Relaxed structures: amorphous Al52Mg25P23 oxide

A learned potential made each cell by melting and quenching, and DFT then relaxed it at 0 K.

A cell of the glass, with its volume free (Al21Mg10O64P9), relaxed in r2SCAN+rVV10:
104
Lattice="10.7089 0 0 0 10.7089 0 0 0 10.7089" pbc="T T T"
O 9.545 2.151 0.208
Al 2.241 7.306 0.157
P 10.467 9.303 0.421
P 6.612 7.004 0.504
O 0.317 7.801 0.453
Al 7.808 1.742 0.578
O 5.126 3.173 0.558
O 9.887 5.313 0.62
Al 2.092 4.217 1.042
O 7.747 3.516 1.191
O 2.429 5.91 1.219
O 5.265 6.898 1.152
O 2.813 8.575 1.222
O 9.121 8.914 1.16
Al 7.491 9.878 1.228
O 0.632 10.184 1.277
Al 9.494 7.022 1.408
Al 9.622 3.544 1.461
O 7.754 6.599 1.482
O 0.672 3.406 1.61
O 7.999 0.736 2.126
Al 4.927 3.057 2.331
O 3.131 3.599 2.341
Mg 4.639 8.388 2.288
Al 1.961 9.632 2.391
O 4.428 1.308 2.474
O 6.524 9.148 2.496
Mg 3.624 5.573 2.852
Mg 1.614 2.628 3.143
O 9.274 4.014 3.143
Mg 7.305 4.41 3.064
O 5.314 4.661 3.106
O 10.027 7.049 3.069
O 2.118 0.751 3.248
O 3.654 9.756 3.18
P 3.66 0.532 3.52
O 6.415 2.559 3.452
O 0.93 8.856 3.661
Al 7.635 1.359 3.751
O 3.891 7.363 3.909
P 10.274 8.276 3.946
O 9.15 9.289 3.86
Al 7.348 9.165 4.051
Al 9.891 3.406 4.657
O 6.986 0.04 4.825
O 9.017 1.857 4.774
O 0.921 3.366 4.796
O 2.594 5.631 4.838
O 4.112 0.746 4.929
Mg 5.468 3.592 4.931
O 7.128 7.746 4.943
O 7.152 4.546 5.19
P 3.488 6.811 5.275
O 10.274 7.694 5.423
O 3.683 3.516 5.626
Al 2.079 4.146 5.891
O 9.485 4.529 6.007
Al 5.568 0.259 6.093
O 4.781 6.46 6.055
Al 6.025 7.796 6.215
O 5.621 2.111 6.336
O 5.088 9.268 6.335
P 8.023 4.372 6.416
O 2.708 7.644 6.353
Mg 8.731 0.881 6.528
O 9.947 9.875 6.679
P 9.923 8.365 6.826
Al 3.919 2.478 7.029
O 7.912 2.965 7.04
O 1.623 5.272 7.273
O 8.606 7.873 7.334
O 2.188 2.901 7.509
O 7.55 5.305 7.516
O 6.891 0.418 7.594
O 3.931 0.747 7.564
O 0.349 7.937 7.738
Al 1.779 6.942 7.785
Al 6.523 2.177 7.922
O 9.942 1.464 8.003
O 6.217 7.757 8.021
Mg 4.212 8.262 7.99
Mg 0.317 10.635 8.26
Al 7.618 6.77 8.444
O 4.954 3.009 8.547
Al 1.551 4.092 8.618
O 2.127 10.148 8.652
P 3.465 0.087 8.887
O 10.254 4.047 9.093
O 2.832 7.362 9.141
Mg 6.537 9.803 9.062
Al 9.288 2.459 9.198
O 4.539 9.753 9.222
O 9.198 6.43 9.306
O 7.5 2.6 9.447
O 0.95 5.825 9.609
P 10.202 5.452 9.806
O 10.146 9.806 9.777
O 3.409 1.12 10.013
Al 4.012 2.751 10.017
O 6.722 6.015 10
O 2.525 3.741 10.082
Mg 6.599 4.082 10.407
O 7.149 0.231 10.578
O 6.933 8.398 10.633

A cell of the glass, with its volume free (Al19Mg9O60P9), relaxed in r2SCAN+rVV10:
97
Lattice="10.2761 0 0 0 10.2761 0 0 0 10.2761" pbc="T T T"
Al 2.805 0.264 0.094
O 0.02 6.037 0.081
Al 9.971 9.936 0.059
O 2.726 5.715 0.236
P 8.736 6.023 0.215
O 1.108 0.851 0.326
Al 4.269 4.921 0.331
O 4.228 3.193 0.588
O 6.818 2.793 0.848
Mg 1.892 7.459 0.912
Al 5.163 7.617 0.992
Al 0.568 2.366 1.209
O 0.453 8.698 1.341
O 8.631 9.925 1.252
Al 6.944 10.26 1.305
O 1.347 4.015 1.543
O 5.213 5.912 1.474
O 3.754 0.529 1.561
O 8.376 5.85 1.671
O 9.224 2.581 1.842
O 6.26 8.706 1.838
O 3.677 8.059 1.933
Mg 3.656 2.446 2.374
Al 7.544 2.617 2.419
Al 9.525 9.109 2.521
O 1.592 1.797 2.691
O 1.755 6.258 2.677
O 6.871 0.978 2.81
P 1.753 4.767 2.849
Al 3.721 9.59 2.823
Mg 6.932 5.592 2.878
O 3.209 4.355 3.161
Mg 3.889 6.383 3.222
O 6.66 3.774 3.405
O 10.216 0.066 3.582
O 8.327 8.297 3.574
Al 6.471 8.444 3.622
P 1.261 0.768 3.809
O 0.761 4.32 3.913
O 5.731 6.865 3.87
O 2.392 10.029 3.904
O 4.613 2.073 4.034
O 5.06 9.592 4.024
Al 5.927 0.905 4.338
Al 5.462 3.479 4.694
O 0.482 7.53 4.733
O 8.86 2.688 4.835
O 3.061 7.509 4.779
O 7.92 6.03 4.889
Al 9.024 7.316 4.916
Al 0.269 3.109 5.024
O 1.153 1.601 5.088
O 7.279 10.202 5.176
P 1.76 7.326 5.531
O 6.527 2.231 5.579
O 5.215 4.9 5.586
Al 6.324 6.224 5.618
O 6.226 8.192 5.859
O 1.772 5.818 6.004
Mg 4.205 8.668 6.046
P 7.952 2.671 6.086
O 8.636 8.409 6.335
P 7.311 9.212 6.313
O 0.431 3.781 6.648
O 7.839 4.018 6.708
O 1.797 8.276 6.725
O 4.044 0.1 6.895
O 8.533 1.635 7.069
O 3.339 2.576 7.068
P 0.786 5.21 7.116
O 9.899 6.167 7.166
O 4.213 7.184 7.388
P 3.318 1.222 7.629
O 6.567 6.387 7.561
O 7.075 9.731 7.703
O 1.789 0.665 7.824
Mg 9.044 7.638 8.183
Al 1.587 9.171 8.233
Mg 0.174 1.902 8.274
Mg 6.775 4.417 8.253
O 1.613 5.11 8.342
P 5.234 6.681 8.356
Al 7.405 0.98 8.613
O 6.443 2.501 8.592
O 10.226 9.057 8.785
O 5.017 5.25 8.982
O 3.79 1.201 9.167
O 8.988 1.099 9.445
O 5.384 7.65 9.534
O 8.202 4.83 9.638
O 2.549 8.939 9.676
O 0.361 3.214 9.797
O 8.215 7.307 9.88
O 6.284 0.475 10.063
Al 5.492 2.144 10.077
Al 1.251 4.785 10.061
Mg 8.565 2.989 10.245

A cell of the glass, with its volume free (Al21Mg10O64P9), relaxed in r2SCAN+rVV10:
104
Lattice="10.6521 0 0 0 10.6521 0 0 0 10.6521" pbc="T T T"
O 0.648 0.98 0.023
O 0.674 9.149 0.038
Mg 5.515 0.194 0.235
O 1.599 5.847 0.185
O 7.321 1.049 0.435
P 3.539 8.859 0.388
O 5.081 8.529 0.547
O 7.068 6.247 0.8
Al 8.885 6.199 1.027
O 1.329 3.231 1.146
O 6.047 3.609 1.089
Al 7.671 2.912 1.33
O 9.237 1.903 1.567
Al 1.227 4.93 1.59
O 4.424 5.654 1.735
O 2.805 8.876 1.694
Al 8.177 0.459 1.879
O 4.922 0.923 1.945
Al 0.279 2.035 1.856
O 10.16 5.262 1.892
Al 6.176 5.091 2.131
Mg 0.883 9.237 2.108
O 7.216 9.51 2.289
O 8.79 7.444 2.402
O 1.04 0.56 2.609
O 7.87 4.263 2.601
O 9.494 9.874 2.559
O 7.171 1.603 2.912
P 8.411 8.794 2.909
P 5.635 1.498 3.112
O 1.975 5.528 3.092
Al 9.44 4.423 3.277
O 2.705 2.082 3.442
Al 3.935 6.064 3.393
O 10.508 3 3.501
O 5.164 2.849 3.645
O 5.99 5.848 3.71
O 0.946 8.087 3.731
P 2.018 0.788 3.788
O 2.851 10.234 4.014
Al 0.782 6.37 4.179
O 3.753 7.515 4.247
O 5.5 0.445 4.314
O 8.207 8.636 4.47
Al 3.637 3.149 4.596
O 9.861 5.498 4.597
Al 2.498 8.576 4.566
Al 0.679 2.792 5.014
O 4.1 4.897 4.969
O 1.138 1.044 5.077
O 2.086 3.685 5.327
Al 5.835 5.397 5.38
P 5.137 0.867 5.797
O 3.969 1.829 5.751
O 1.478 6.308 5.771
P 8.609 8.907 5.994
O 9.75 9.866 6.029
O 7.125 4.298 6.124
Mg 8.673 5.632 6.209
O 6.385 1.576 6.31
O 2.054 8.93 6.254
Al 2.709 5.044 6.371
O 10.468 2.98 6.519
O 4.766 10.313 6.58
Mg 0.843 10.362 6.623
O 5.964 6.542 6.659
O 8.937 7.559 6.656
O 7.388 9.487 6.678
Al 1.771 7.437 7.114
Al 6.863 2.95 7.225
O 3.933 3.971 7.27
O 3.184 6.44 7.487
P 0.19 3.883 7.693
O 1.471 4.597 7.699
O 9.554 4.773 7.919
Al 4.805 6.862 7.885
Al 6.313 9.235 8.065
O 8.146 2.401 8.297
O 4.759 8.528 8.31
O 0.607 7.609 8.389
Mg 3.93 10.423 8.409
O 1.271 10.521 8.545
O 3.48 1.829 8.645
P 4.119 3.227 8.563
O 5.703 3.213 8.662
Mg 9.251 7.971 8.802
O 6.066 0.066 8.957
O 0.139 3.035 9.015
Al 9.073 3.514 9.222
O 7.302 8.202 9.214
Mg 7.874 0.697 9.258
O 9.559 10.229 9.333
O 5.289 6.139 9.5
O 3.519 3.924 9.792
P 0.384 10.4 9.791
Mg 1.94 2.496 10.081
Mg 6.312 4.533 10.106
Al 0.941 7.315 10.102
O 2.899 7.789 10.122
O 9.784 6.983 10.416
Al 6.216 7.419 10.379
O 3.591 10.252 10.369
O 8.304 4.086 10.593
Mg 3.554 5.807 10.594

A cell of the glass, with its volume free (Al21Mg10O64P9), relaxed in r2SCAN+rVV10:
104
Lattice="10.5637 0 0 0 10.5637 0 0 0 10.5637" pbc="T T T"
Al 10.021 6.415 0.245
O 7.932 3.399 0.382
O 4.389 7.97 0.385
Al 6.519 2.222 0.54
O 1.947 3.936 0.51
O 8.875 9.958 0.462
O 4.729 2.727 0.6
Al 7.043 5.122 0.711
O 1.371 6.364 0.829
Al 6.082 8.256 0.779
P 10.122 0.058 0.966
O 10.063 1.587 1.108
O 10.232 4.779 1.229
O 2.156 8.909 1.237
O 2.57 1.526 1.344
O 3.865 5.665 1.307
P 1.19 4.892 1.404
Al 3.027 7.226 1.351
O 6.967 6.841 1.496
O 9.362 7.342 1.6
Mg 3.852 9.974 1.661
P 3.826 2.208 1.788
O 5.838 9.525 1.904
O 7.291 1.564 1.953
O 6.275 4.278 2.054
Mg 8.979 2.693 2.203
O 0.097 9.952 2.223
O 4.665 1.111 2.495
P 8.204 7.036 2.541
Al 4.689 4.875 2.578
Al 6.314 0.404 2.708
O 3.672 3.397 2.726
O 1.525 4.828 2.879
O 2.883 7.6 3.047
Al 1.464 8.897 2.966
O 8.309 5.711 3.199
O 7.84 8.235 3.383
O 0.195 2.411 3.619
O 2.5 10.257 3.592
O 8.506 3.189 4.083
Mg 6.962 4.384 4.057
O 5.15 5.614 4.052
Al 1.671 3.548 4.183
O 0.743 8 4.336
O 6.575 0.191 4.417
O 2.625 2.026 4.587
Mg 2.318 6.659 4.613
P 9.833 2.874 4.793
Al 7.437 9.216 4.822
P 2.558 0.536 4.886
O 5.546 2.961 4.866
O 2.741 4.657 5.118
O 0.133 4.13 5.177
O 4.073 0.157 5.42
O 8.996 9.699 5.351
Al 5.644 1.328 5.493
Al 5.463 6.544 5.501
O 6.038 8.316 5.53
Al 4.296 3.946 5.641
Al 10.146 8.396 5.552
O 7.126 5.58 5.66
O 9.056 7.052 5.78
O 1.53 0.159 5.894
O 3.708 7.452 5.943
O 9.629 1.976 5.963
Al 4.5 9.046 6.196
O 4.805 5.315 6.645
P 8.218 6.103 6.612
Mg 10.036 0.22 6.738
O 3.86 2.749 6.947
Mg 0.424 4.739 7.021
O 6.171 1.189 7.105
O 0.128 8.845 7.148
O 9.116 5.091 7.257
O 1.401 3.16 7.428
Al 3.407 6.139 7.418
O 1.589 6.343 7.391
O 7.405 6.864 7.676
O 4.553 9.593 7.821
P 2.784 3.115 7.985
O 8.703 0.198 8.208
Al 0.857 7.741 8.241
Al 7.448 1.379 8.273
O 7.897 3.162 8.523
O 3.188 4.542 8.537
O 4.481 7.038 8.527
Mg 4.655 0.838 8.695
Al 6.182 6.706 8.916
O 2.892 2.087 9.112
O 2.232 8.455 9.082
Al 4.05 8.642 9.22
Mg 8.626 9.084 9.264
O 10.186 3.419 9.528
O 10.162 7.522 9.467
P 8.754 3.811 9.59
O 6.368 1.261 9.691
O 6.778 8.194 9.751
O 5.935 5.282 9.938
O 8.574 5.371 9.989
O 3.718 10.266 10.146
O 0.621 0.102 10.297
Mg 4.056 4.553 10.292
Al 2.046 9.722 10.268
Mg 1.134 2.206 10.458

A cell of the glass, with its volume free (Al19Mg10O61P9), relaxed in r2SCAN+rVV10:
99
Lattice="10.6207 0 0 0 10.6207 0 0 0 10.6207" pbc="T T T"
O 7.15 2.422 0.234
O 0.974 10.375 0.418
O 9.078 10.442 0.6
O 2.231 2.447 0.712
Mg 2.518 9.217 0.73
O 10.012 7.312 0.822
Al 5.14 10.409 0.76
Al 7.632 0.79 0.856
Mg 9.963 5.27 0.88
O 3.406 6.379 1.048
O 7.968 5.217 1.052
O 4.697 1.572 1.179
O 4.378 8.936 1.416
O 6.045 6.53 1.61
O 6.547 10.541 1.938
Al 4.512 7.335 2.07
P 6.936 5.381 2.169
O 8.512 1.726 2.32
P 2.26 2.376 2.281
O 6.051 4.156 2.298
O 0.644 5.644 2.271
Al 0.277 7.379 2.369
O 1.497 8.679 2.418
Al 5.099 2.705 2.497
O 2.344 0.901 2.681
O 1.032 3.062 2.838
O 3.432 3.209 2.806
O 10.305 0.216 3.241
Al 1.297 10.206 3.26
O 7.557 5.763 3.506
Al 6.391 0.345 3.575
P 9.154 1.149 3.571
Al 1.187 4.713 3.634
O 4.442 7.254 3.812
O 9.969 7.448 3.849
O 5.618 1.872 3.909
O 8.045 0.249 4.241
O 5.156 10.032 4.331
Al 8.4 7.027 4.435
O 9.556 2.164 4.61
O 2.239 5.755 4.556
Al 5.475 8.404 4.733
O 7.225 8.28 4.81
O 0.056 4.488 4.947
O 1.814 10.133 4.943
Al 3.287 6.905 5.337
Mg 4.671 0.953 5.436
Mg 0.289 6.339 5.63
Al 10.139 3.189 5.93
O 1.667 7.86 5.873
Mg 8.183 9.788 5.915
O 8.889 6.546 6.064
O 4.52 8.068 6.121
P 1.238 9.316 6.106
O 10.325 9.514 6.175
O 6.939 2.936 6.287
O 6.284 0.538 6.563
O 3.274 1.303 6.672
O 8.664 1.038 6.836
O 0.802 2.054 6.846
P 7.255 1.631 6.964
O 2.69 3.669 7.041
O 3.645 6.126 7.012
Mg 7.383 4.576 7.187
P 2.306 2.239 7.321
O 9.272 3.937 7.293
Al 8.113 7.249 7.448
O 0.786 5.678 7.469
O 6.582 6.375 7.513
O 1.735 9.841 7.465
Mg 10.379 0.357 7.588
Al 4.983 7.166 7.642
O 7.826 8.958 7.66
Al 2.405 5.224 7.77
Al 10.091 5.048 8.408
O 7.162 1.883 8.521
O 5.128 8.742 8.477
Mg 3.354 9.493 8.594
O 9.123 6.521 8.774
O 2.307 2.042 8.872
Al 6.698 9.202 9.059
O 6.836 4.265 9.166
O 10.08 9.239 9.339
O 10.278 1.081 9.422
O 4.96 2.666 9.465
O 2.572 5.345 9.54
O 4.772 6.428 9.524
P 6.475 2.839 9.565
O 2.708 7.878 9.789
O 10.44 4.272 9.922
Mg 0.739 2.625 10.016
Al 9.185 7.827 10.036
Mg 6.668 6.106 10.116
P 3.355 6.516 10.144
O 7.436 7.929 10.063
O 6.503 10.547 10.16
O 3.655 10.61 10.183
Al 3.631 1.756 10.296
P 10.291 10.431 10.314

A cell of the glass, with its volume free (Al21Mg10O64P9), relaxed in r2SCAN+rVV10:
104
Lattice="10.5656 0 0 0 10.5656 0 0 0 10.5656" pbc="T T T"
Mg 2.004 0.579 0.081
Al 7.021 0.01 0.205
O 4.341 3.641 0.187
O 6.947 3.866 0.594
P 9.575 6.105 0.627
O 2.248 2.52 0.817
Mg 4.125 5.662 0.849
O 2.036 5.131 0.883
O 3.493 10.013 0.948
Mg 6.907 5.923 1.047
O 8.38 0.475 1.13
O 0.11 7.055 1.056
Al 9.705 1.69 1.192
O 3.14 7.356 1.248
O 5.919 10.217 1.611
Mg 5.51 3.142 1.8
O 9.011 5.299 1.763
Al 1.62 6.695 1.944
O 10.504 3.099 1.953
Al 1.544 3.807 1.996
P 4.448 10.412 2.065
O 5.48 5.158 2.254
O 4.214 1.383 2.353
O 7.663 7.482 2.452
Mg 7.751 0.249 2.912
O 9.663 0.955 3.091
O 1.553 8.005 3.141
O 6.854 1.964 3.224
O 1.108 5.339 3.195
O 2.792 3.6 3.326
Mg 9.638 4.265 3.327
O 4.251 9.689 3.384
Al 3.109 1.944 3.714
O 1.474 1.216 3.804
P 7.408 7.758 3.886
Al 5.588 5.329 3.968
O 7.736 4.161 4.058
P 0.005 1.439 4.241
O 5.924 7.393 4.161
O 7.815 9.291 4.212
P 6.853 2.955 4.402
O 5.394 3.527 4.398
Al 2.364 5.101 4.509
O 3.988 5.88 4.577
P 1.319 8.112 4.612
O 10.312 2.852 4.692
O 10.423 8.336 4.911
O 8.188 7.001 4.988
O 3.877 1.174 5.073
O 2.099 9.361 5.111
Al 3.787 9.939 5.113
O 10.236 0.392 5.392
O 1.789 6.85 5.369
Al 9.207 9.423 5.443
O 7.201 2.29 5.724
Al 4.879 7.008 5.742
O 6.101 5.544 5.806
O 4.728 8.738 6.036
O 2.491 4.27 6.069
Mg 4.464 4.463 6.486
Al 7.503 6.343 6.524
Mg 1.367 0.037 6.651
Al 3.616 1.625 6.842
O 1.909 1.934 6.959
O 8.513 9.107 6.966
O 3.373 10.471 7.105
O 4.914 2.712 7.219
O 4.139 6.355 7.289
Al 6.615 2.065 7.424
Al 1.464 3.564 7.373
Mg 2.133 6.814 7.377
O 6.038 0.242 7.478
O 1.276 8.619 7.499
O 8.72 5.827 7.607
O 6.574 7.35 7.68
Al 4.753 9.593 7.65
O 0.943 5.296 7.908
Al 7.643 10.21 7.948
O 8.295 1.241 8.031
O 10.36 3.113 8.064
O 0.155 0.031 8.242
Al 9.849 4.791 8.327
O 7.033 3.416 8.63
Al 5.153 6.958 8.686
P 0.587 9.175 8.748
Mg 8.258 7.731 8.821
Al 9.851 1.595 8.919
O 4.412 8.594 9.052
O 2.411 3.797 9.153
O 10.047 8.339 9.258
O 2.474 6.82 9.366
O 3.409 1.54 9.487
O 7.341 9.46 9.495
Al 1.58 5.375 9.709
O 1.697 9.372 9.845
P 7.286 2.91 10.051
O 10.292 5.192 10.065
O 8.8 2.602 10.221
P 3.18 2.858 10.18
O 5.494 6.296 10.214
O 6.43 1.62 10.25
Al 3.081 8.254 10.303
O 0.17 1.152 10.446
O 8.373 6.678 10.463
